Relaxed surfaces of Ti3SnN2 (P63/mmc)

Miller indices refer to the conventional cell with roughly a = 3.1 Å, c = 18.4 Å. A slab's termination, or an adsorbate's site, needn't be the most stable one. Unless it was free, the lattice is the bulk crystal's, which may come from another functional.

A (10-10) slab (12 N, 6 Sn and 18 Ti atoms), relaxed in r2SCAN with the first 20 atoms held:
36
Lattice="3.0635 0 0 0 18.6277 0 0 0 25.3123" pbc="T T F"
Ti 0 2.333 10.887
Ti 0 6.98 10.887
N 0 10.539 10.887
N 0 17.402 10.887
N 1.532 1.226 11.772
N 1.532 8.088 11.772
Ti 1.532 11.647 11.772
Ti 1.532 16.294 11.772
Ti 0 0 12.656
Sn 0 4.657 12.656
Ti 0 9.314 12.656
Sn 0 13.971 12.656
Ti 1.532 2.333 13.541
Ti 1.532 6.98 13.541
N 1.532 10.539 13.541
N 1.532 17.402 13.541
N 0 1.226 14.425
N 0 8.088 14.425
Ti 0 11.647 14.425
Ti 0 16.294 14.425
Sn 0 4.657 7.108
Ti 1.532 2.3 8.419
Ti 1.532 7.014 8.419
N 0 1.148 9.088
N 0 8.166 9.088
Sn 1.532 4.657 9.898
Ti 1.532 0.06 10.139
Ti 1.532 9.254 10.139
Ti 1.532 9.374 15.174
Ti 1.532 18.568 15.174
Sn 1.532 13.971 15.414
N 0 10.462 16.224
N 0 17.48 16.224
Ti 1.532 11.614 16.894
Ti 1.532 16.327 16.894
Sn 0 13.971 18.204

A (10-10) slab with H added as an adsorbate (1 H, 24 N, 12 Sn and 36 Ti atoms), relaxed in r2SCAN with the first 56 atoms held:
73
Lattice="6.127 0 0 0 18.6277 0 0 0 25.3123" pbc="T T F"
Sn 0 4.657 5.858
Sn 3.064 4.657 5.858
Ti 1.532 2.3 7.169
Ti 4.595 2.3 7.169
Ti 1.532 7.014 7.169
Ti 4.595 7.014 7.169
N 0 1.148 7.838
N 3.064 1.148 7.838
N 0 8.166 7.838
N 3.064 8.166 7.838
Sn 1.532 4.657 8.648
Sn 4.595 4.657 8.648
Ti 1.532 0.06 8.889
Ti 4.595 0.06 8.889
Ti 1.532 9.254 8.889
Ti 4.595 9.254 8.889
Ti 0 2.333 9.637
Ti 3.064 2.333 9.637
Ti 0 6.98 9.637
Ti 3.064 6.98 9.637
N 0 10.539 9.637
N 3.064 10.539 9.637
N 0 17.402 9.637
N 3.064 17.402 9.637
N 1.532 1.226 10.522
N 4.595 1.226 10.522
N 1.532 8.088 10.522
N 4.595 8.088 10.522
Ti 1.532 11.647 10.522
Ti 4.595 11.647 10.522
Ti 1.532 16.294 10.522
Ti 4.595 16.294 10.522
Ti 0 0 11.406
Ti 3.064 0 11.406
Sn 0 4.657 11.406
Sn 3.064 4.657 11.406
Ti 0 9.314 11.406
Ti 3.064 9.314 11.406
Sn 0 13.971 11.406
Sn 3.064 13.971 11.406
Ti 1.532 2.333 12.291
Ti 4.595 2.333 12.291
Ti 1.532 6.98 12.291
Ti 4.595 6.98 12.291
N 1.532 10.539 12.291
N 4.595 10.539 12.291
N 1.532 17.402 12.291
N 4.595 17.402 12.291
N 0 1.226 13.175
N 3.064 1.226 13.175
N 0 8.088 13.175
N 3.064 8.088 13.175
Ti 0 11.647 13.175
Ti 3.064 11.647 13.175
Ti 0 16.294 13.175
Ti 3.064 16.294 13.175
Ti 1.533 9.363 13.916
Ti 4.594 9.363 13.916
Ti 1.532 18.569 13.908
Ti 4.596 18.569 13.908
Sn 1.532 13.997 14.233
Sn 4.595 13.997 14.233
N 0 17.532 14.868
N 0 10.444 14.967
N 3.064 10.432 14.969
N 3.064 17.438 14.991
Ti 1.535 11.577 15.629
Ti 4.592 11.577 15.629
Ti 1.436 16.403 15.753
Ti 4.691 16.403 15.753
Sn 3.064 13.969 16.997
H 0 16.587 17.011
Sn 0 13.757 17.053

A (10-10) slab with H added as an adsorbate (1 H, 24 N, 12 Sn and 36 Ti atoms), relaxed in r2SCAN with the first 56 atoms held:
73
Lattice="6.127 0 0 0 18.6277 0 0 0 25.3123" pbc="T T F"
Sn 0 4.657 5.858
Sn 3.064 4.657 5.858
Ti 1.532 2.3 7.169
Ti 4.595 2.3 7.169
Ti 1.532 7.014 7.169
Ti 4.595 7.014 7.169
N 0 1.148 7.838
N 3.064 1.148 7.838
N 0 8.166 7.838
N 3.064 8.166 7.838
Sn 1.532 4.657 8.648
Sn 4.595 4.657 8.648
Ti 1.532 0.06 8.889
Ti 4.595 0.06 8.889
Ti 1.532 9.254 8.889
Ti 4.595 9.254 8.889
Ti 0 2.333 9.637
Ti 3.064 2.333 9.637
Ti 0 6.98 9.637
Ti 3.064 6.98 9.637
N 0 10.539 9.637
N 3.064 10.539 9.637
N 0 17.402 9.637
N 3.064 17.402 9.637
N 1.532 1.226 10.522
N 4.595 1.226 10.522
N 1.532 8.088 10.522
N 4.595 8.088 10.522
Ti 1.532 11.647 10.522
Ti 4.595 11.647 10.522
Ti 1.532 16.294 10.522
Ti 4.595 16.294 10.522
Ti 0 0 11.406
Ti 3.064 0 11.406
Sn 0 4.657 11.406
Sn 3.064 4.657 11.406
Ti 0 9.314 11.406
Ti 3.064 9.314 11.406
Sn 0 13.971 11.406
Sn 3.064 13.971 11.406
Ti 1.532 2.333 12.291
Ti 4.595 2.333 12.291
Ti 1.532 6.98 12.291
Ti 4.595 6.98 12.291
N 1.532 10.539 12.291
N 4.595 10.539 12.291
N 1.532 17.402 12.291
N 4.595 17.402 12.291
N 0 1.226 13.175
N 3.064 1.226 13.175
N 0 8.088 13.175
N 3.064 8.088 13.175
Ti 0 11.647 13.175
Ti 3.064 11.647 13.175
Ti 0 16.294 13.175
Ti 3.064 16.294 13.175
Ti 1.532 9.374 13.924
Ti 4.595 9.371 13.924
Ti 1.532 18.562 13.931
Ti 4.595 18.577 13.916
Sn 4.595 13.974 14.145
Sn 1.532 14.023 14.235
N 3.065 10.459 14.974
N 6.126 10.459 14.974
N 0.001 17.473 14.955
N 3.062 17.473 14.955
Ti 1.532 11.605 15.642
Ti 4.595 11.619 15.625
Ti 4.595 16.317 15.62
Ti 1.532 16.481 15.847
Sn 0.021 13.959 16.964
Sn 3.043 13.959 16.964
H 1.533 17.354 17.354

A (10-10) slab with OH added as an adsorbate (1 H, 24 N, 1 O, 12 Sn and 36 Ti atoms), relaxed in r2SCAN with the first 56 atoms held:
74
Lattice="6.127 0 0 0 18.6277 0 0 0 25.3123" pbc="T T F"
Sn 0 4.657 5.858
Sn 3.064 4.657 5.858
Ti 1.532 2.3 7.169
Ti 4.595 2.3 7.169
Ti 1.532 7.014 7.169
Ti 4.595 7.014 7.169
N 0 1.148 7.838
N 3.064 1.148 7.838
N 0 8.166 7.838
N 3.064 8.166 7.838
Sn 1.532 4.657 8.648
Sn 4.595 4.657 8.648
Ti 1.532 0.06 8.889
Ti 4.595 0.06 8.889
Ti 1.532 9.254 8.889
Ti 4.595 9.254 8.889
Ti 0 2.333 9.637
Ti 3.064 2.333 9.637
Ti 0 6.98 9.637
Ti 3.064 6.98 9.637
N 0 10.539 9.637
N 3.064 10.539 9.637
N 0 17.402 9.637
N 3.064 17.402 9.637
N 1.532 1.226 10.522
N 4.595 1.226 10.522
N 1.532 8.088 10.522
N 4.595 8.088 10.522
Ti 1.532 11.647 10.522
Ti 4.595 11.647 10.522
Ti 1.532 16.294 10.522
Ti 4.595 16.294 10.522
Ti 0 0 11.406
Ti 3.064 0 11.406
Sn 0 4.657 11.406
Sn 3.064 4.657 11.406
Ti 0 9.314 11.406
Ti 3.064 9.314 11.406
Sn 0 13.971 11.406
Sn 3.064 13.971 11.406
Ti 1.532 2.333 12.291
Ti 4.595 2.333 12.291
Ti 1.532 6.98 12.291
Ti 4.595 6.98 12.291
N 1.532 10.539 12.291
N 4.595 10.539 12.291
N 1.532 17.402 12.291
N 4.595 17.402 12.291
N 0 1.226 13.175
N 3.064 1.226 13.175
N 0 8.088 13.175
N 3.064 8.088 13.175
Ti 0 11.647 13.175
Ti 3.064 11.647 13.175
Ti 0 16.294 13.175
Ti 3.064 16.294 13.175
Ti 1.539 9.352 13.905
Ti 4.588 9.353 13.905
Ti 1.543 18.585 13.901
Ti 4.585 18.585 13.901
Sn 1.519 13.985 14.317
Sn 4.614 13.984 14.32
N 0 17.55 14.848
N 0 10.434 14.929
N 3.063 10.399 14.969
N 3.063 17.506 14.982
Ti 1.532 11.52 15.663
Ti 4.594 11.519 15.664
Ti 1.479 16.435 15.699
Ti 4.649 16.435 15.698
Sn 3.058 13.84 17.047
O 0 16.406 17.112
Sn 6.124 13.093 17.546
H 0 15.735 17.817

A (10-10) slab with OH added as an adsorbate (1 H, 24 N, 1 O, 12 Sn and 36 Ti atoms), relaxed in r2SCAN with the first 56 atoms held:
74
Lattice="6.127 0 0 0 18.6277 0 0 0 25.3123" pbc="T T F"
Sn 0 4.657 5.858
Sn 3.064 4.657 5.858
Ti 1.532 2.3 7.169
Ti 4.595 2.3 7.169
Ti 1.532 7.014 7.169
Ti 4.595 7.014 7.169
N 0 1.148 7.838
N 3.064 1.148 7.838
N 0 8.166 7.838
N 3.064 8.166 7.838
Sn 1.532 4.657 8.648
Sn 4.595 4.657 8.648
Ti 1.532 0.06 8.889
Ti 4.595 0.06 8.889
Ti 1.532 9.254 8.889
Ti 4.595 9.254 8.889
Ti 0 2.333 9.637
Ti 3.064 2.333 9.637
Ti 0 6.98 9.637
Ti 3.064 6.98 9.637
N 0 10.539 9.637
N 3.064 10.539 9.637
N 0 17.402 9.637
N 3.064 17.402 9.637
N 1.532 1.226 10.522
N 4.595 1.226 10.522
N 1.532 8.088 10.522
N 4.595 8.088 10.522
Ti 1.532 11.647 10.522
Ti 4.595 11.647 10.522
Ti 1.532 16.294 10.522
Ti 4.595 16.294 10.522
Ti 0 0 11.406
Ti 3.064 0 11.406
Sn 0 4.657 11.406
Sn 3.064 4.657 11.406
Ti 0 9.314 11.406
Ti 3.064 9.314 11.406
Sn 0 13.971 11.406
Sn 3.064 13.971 11.406
Ti 1.532 2.333 12.291
Ti 4.595 2.333 12.291
Ti 1.532 6.98 12.291
Ti 4.595 6.98 12.291
N 1.532 10.539 12.291
N 4.595 10.539 12.291
N 1.532 17.402 12.291
N 4.595 17.402 12.291
N 0 1.226 13.175
N 3.064 1.226 13.175
N 0 8.088 13.175
N 3.064 8.088 13.175
Ti 0 11.647 13.175
Ti 3.064 11.647 13.175
Ti 0 16.294 13.175
Ti 3.064 16.294 13.175
Ti 1.532 9.374 13.924
Ti 4.595 9.37 13.923
Ti 1.532 18.547 13.932
Ti 4.595 18.579 13.91
Sn 4.595 13.97 14.141
Sn 1.532 14.049 14.275
N 0.003 17.469 14.94
N 3.061 17.469 14.94
N 3.066 10.456 14.974
N 6.124 10.456 14.974
Ti 1.532 11.605 15.634
Ti 4.595 11.613 15.62
Ti 4.596 16.306 15.597
Ti 1.532 16.568 15.977
Sn 0.026 13.945 16.984
Sn 3.038 13.945 16.984
O 1.533 17.444 17.584
H 1.529 17.091 18.476

A (10-10) slab (24 N, 12 Sn and 36 Ti atoms), relaxed in r2SCAN with the first 56 atoms held:
72
Lattice="6.127 0 0 0 18.6277 0 0 0 25.3123" pbc="T T F"
Sn 0 4.657 5.858
Sn 3.064 4.657 5.858
Ti 1.532 2.3 7.169
Ti 4.595 2.3 7.169
Ti 1.532 7.014 7.169
Ti 4.595 7.014 7.169
N 0 1.148 7.838
N 3.064 1.148 7.838
N 0 8.166 7.838
N 3.064 8.166 7.838
Sn 1.532 4.657 8.648
Sn 4.595 4.657 8.648
Ti 1.532 0.06 8.889
Ti 4.595 0.06 8.889
Ti 1.532 9.254 8.889
Ti 4.595 9.254 8.889
Ti 0 2.333 9.637
Ti 3.064 2.333 9.637
Ti 0 6.98 9.637
Ti 3.064 6.98 9.637
N 0 10.539 9.637
N 3.064 10.539 9.637
N 0 17.402 9.637
N 3.064 17.402 9.637
N 1.532 1.226 10.522
N 4.595 1.226 10.522
N 1.532 8.088 10.522
N 4.595 8.088 10.522
Ti 1.532 11.647 10.522
Ti 4.595 11.647 10.522
Ti 1.532 16.294 10.522
Ti 4.595 16.294 10.522
Ti 0 0 11.406
Ti 3.064 0 11.406
Sn 0 4.657 11.406
Sn 3.064 4.657 11.406
Ti 0 9.314 11.406
Ti 3.064 9.314 11.406
Sn 0 13.971 11.406
Sn 3.064 13.971 11.406
Ti 1.532 2.333 12.291
Ti 4.595 2.333 12.291
Ti 1.532 6.98 12.291
Ti 4.595 6.98 12.291
N 1.532 10.539 12.291
N 4.595 10.539 12.291
N 1.532 17.402 12.291
N 4.595 17.402 12.291
N 0 1.226 13.175
N 3.064 1.226 13.175
N 0 8.088 13.175
N 3.064 8.088 13.175
Ti 0 11.647 13.175
Ti 3.064 11.647 13.175
Ti 0 16.294 13.175
Ti 3.064 16.294 13.175
Ti 1.531 9.374 13.924
Ti 4.596 9.374 13.924
Ti 1.533 18.567 13.924
Ti 4.594 18.567 13.924
Sn 1.532 13.971 14.165
Sn 4.595 13.971 14.165
N 0 10.462 14.976
N 3.063 10.462 14.976
N 0 17.48 14.978
N 3.063 17.479 14.977
Ti 1.532 11.613 15.644
Ti 4.595 11.613 15.644
Ti 1.531 16.328 15.644
Ti 4.596 16.329 15.644
Sn -0.001 13.973 16.952
Sn 3.063 13.971 16.953

A (10-10) slab (24 N, 12 Sn and 36 Ti atoms), relaxed in HSE06+D4 with the first 56 atoms held:
72
Lattice="6.127 0 0 0 18.6277 0 0 0 25.3123" pbc="T T F"
Sn 0 4.657 5.858
Sn 3.064 4.657 5.858
Ti 1.532 2.3 7.169
Ti 4.595 2.3 7.169
Ti 1.532 7.014 7.169
Ti 4.595 7.014 7.169
N 0 1.148 7.838
N 3.064 1.148 7.838
N 0 8.166 7.838
N 3.064 8.166 7.838
Sn 1.532 4.657 8.648
Sn 4.595 4.657 8.648
Ti 1.532 0.06 8.889
Ti 4.595 0.06 8.889
Ti 1.532 9.254 8.889
Ti 4.595 9.254 8.889
Ti 0 2.333 9.637
Ti 3.064 2.333 9.637
Ti 0 6.98 9.637
Ti 3.064 6.98 9.637
N 0 10.539 9.637
N 3.064 10.539 9.637
N 0 17.402 9.637
N 3.064 17.402 9.637
N 1.532 1.226 10.522
N 4.595 1.226 10.522
N 1.532 8.088 10.522
N 4.595 8.088 10.522
Ti 1.532 11.647 10.522
Ti 4.595 11.647 10.522
Ti 1.532 16.294 10.522
Ti 4.595 16.294 10.522
Ti 0 0 11.406
Ti 3.064 0 11.406
Sn 0 4.657 11.406
Sn 3.064 4.657 11.406
Ti 0 9.314 11.406
Ti 3.064 9.314 11.406
Sn 0 13.971 11.406
Sn 3.064 13.971 11.406
Ti 1.532 2.333 12.291
Ti 4.595 2.333 12.291
Ti 1.532 6.98 12.291
Ti 4.595 6.98 12.291
N 1.532 10.539 12.291
N 4.595 10.539 12.291
N 1.532 17.402 12.291
N 4.595 17.402 12.291
N 0 1.226 13.175
N 3.064 1.226 13.175
N 0 8.088 13.175
N 3.064 8.088 13.175
Ti 0 11.647 13.175
Ti 3.064 11.647 13.175
Ti 0 16.294 13.175
Ti 3.064 16.294 13.175
Ti 1.532 9.371 13.89
Ti 4.595 9.371 13.89
Ti 1.532 18.57 13.89
Ti 4.595 18.57 13.89
Sn 1.532 13.971 14.118
Sn 4.595 13.971 14.118
N 0 10.467 14.946
N 3.064 10.467 14.946
N 0 17.475 14.946
N 3.064 17.475 14.946
Ti 1.532 11.614 15.587
Ti 4.595 11.614 15.587
Ti 1.532 16.328 15.587
Ti 4.595 16.328 15.587
Sn 0 13.971 16.878
Sn 3.064 13.971 16.878

A (10-10) slab with H added as an adsorbate (1 H, 24 N, 12 Sn and 36 Ti atoms), relaxed in HSE06+D4 with the first 56 atoms held:
73
Lattice="6.127 0 0 0 18.6277 0 0 0 25.3123" pbc="T T F"
Sn 0 4.657 5.858
Sn 3.064 4.657 5.858
Ti 1.532 2.3 7.169
Ti 4.595 2.3 7.169
Ti 1.532 7.014 7.169
Ti 4.595 7.014 7.169
N 0 1.148 7.838
N 3.064 1.148 7.838
N 0 8.166 7.838
N 3.064 8.166 7.838
Sn 1.532 4.657 8.648
Sn 4.595 4.657 8.648
Ti 1.532 0.06 8.889
Ti 4.595 0.06 8.889
Ti 1.532 9.254 8.889
Ti 4.595 9.254 8.889
Ti 0 2.333 9.637
Ti 3.064 2.333 9.637
Ti 0 6.98 9.637
Ti 3.064 6.98 9.637
N 0 10.539 9.637
N 3.064 10.539 9.637
N 0 17.402 9.637
N 3.064 17.402 9.637
N 1.532 1.226 10.522
N 4.595 1.226 10.522
N 1.532 8.088 10.522
N 4.595 8.088 10.522
Ti 1.532 11.647 10.522
Ti 4.595 11.647 10.522
Ti 1.532 16.294 10.522
Ti 4.595 16.294 10.522
Ti 0 0 11.406
Ti 3.064 0 11.406
Sn 0 4.657 11.406
Sn 3.064 4.657 11.406
Ti 0 9.314 11.406
Ti 3.064 9.314 11.406
Sn 0 13.971 11.406
Sn 3.064 13.971 11.406
Ti 1.532 2.333 12.291
Ti 4.595 2.333 12.291
Ti 1.532 6.98 12.291
Ti 4.595 6.98 12.291
N 1.532 10.539 12.291
N 4.595 10.539 12.291
N 1.532 17.402 12.291
N 4.595 17.402 12.291
N 0 1.226 13.175
N 3.064 1.226 13.175
N 0 8.088 13.175
N 3.064 8.088 13.175
Ti 0 11.647 13.175
Ti 3.064 11.647 13.175
Ti 0 16.294 13.175
Ti 3.064 16.294 13.175
Ti 1.536 9.361 13.882
Ti 4.591 9.361 13.882
Ti 1.522 18.581 13.868
Ti 4.605 18.581 13.868
Sn 1.53 13.992 14.182
Sn 4.597 13.992 14.182
N 0 17.551 14.84
N 0 10.448 14.937
N 3.064 10.434 14.938
N 3.064 17.424 14.946
Ti 1.535 11.574 15.574
Ti 4.592 11.574 15.574
Ti 1.423 16.407 15.682
Ti 4.704 16.407 15.682
Sn 3.064 13.974 16.916
H 0 16.558 16.941
Sn 0 13.742 16.985

A (10-10) slab with OH added as an adsorbate (1 H, 24 N, 1 O, 12 Sn and 36 Ti atoms), relaxed in HSE06+D4 with the first 56 atoms held:
74
Lattice="6.127 0 0 0 18.6277 0 0 0 25.3123" pbc="T T F"
Sn 0 4.657 5.858
Sn 3.064 4.657 5.858
Ti 1.532 2.3 7.169
Ti 4.595 2.3 7.169
Ti 1.532 7.014 7.169
Ti 4.595 7.014 7.169
N 0 1.148 7.838
N 3.064 1.148 7.838
N 0 8.166 7.838
N 3.064 8.166 7.838
Sn 1.532 4.657 8.648
Sn 4.595 4.657 8.648
Ti 1.532 0.06 8.889
Ti 4.595 0.06 8.889
Ti 1.532 9.254 8.889
Ti 4.595 9.254 8.889
Ti 0 2.333 9.637
Ti 3.064 2.333 9.637
Ti 0 6.98 9.637
Ti 3.064 6.98 9.637
N 0 10.539 9.637
N 3.064 10.539 9.637
N 0 17.402 9.637
N 3.064 17.402 9.637
N 1.532 1.226 10.522
N 4.595 1.226 10.522
N 1.532 8.088 10.522
N 4.595 8.088 10.522
Ti 1.532 11.647 10.522
Ti 4.595 11.647 10.522
Ti 1.532 16.294 10.522
Ti 4.595 16.294 10.522
Ti 0 0 11.406
Ti 3.064 0 11.406
Sn 0 4.657 11.406
Sn 3.064 4.657 11.406
Ti 0 9.314 11.406
Ti 3.064 9.314 11.406
Sn 0 13.971 11.406
Sn 3.064 13.971 11.406
Ti 1.532 2.333 12.291
Ti 4.595 2.333 12.291
Ti 1.532 6.98 12.291
Ti 4.595 6.98 12.291
N 1.532 10.539 12.291
N 4.595 10.539 12.291
N 1.532 17.402 12.291
N 4.595 17.402 12.291
N 0 1.226 13.175
N 3.064 1.226 13.175
N 0 8.088 13.175
N 3.064 8.088 13.175
Ti 0 11.647 13.175
Ti 3.064 11.647 13.175
Ti 0 16.294 13.175
Ti 3.064 16.294 13.175
Ti 1.541 9.352 13.875
Ti 4.586 9.352 13.875
Ti 1.538 18.593 13.861
Ti 4.589 18.593 13.861
Sn 1.513 13.979 14.259
Sn 4.617 13.979 14.261
N 0 17.564 14.813
N 0 10.438 14.9
N 3.063 10.4 14.939
N 3.063 17.492 14.935
Ti 1.533 11.516 15.612
Ti 4.593 11.516 15.613
Ti 1.468 16.426 15.626
Ti 4.659 16.426 15.626
Sn 3.06 13.838 16.945
O 0 16.375 17.03
Sn 6.126 13.087 17.493
H 0 15.697 17.724
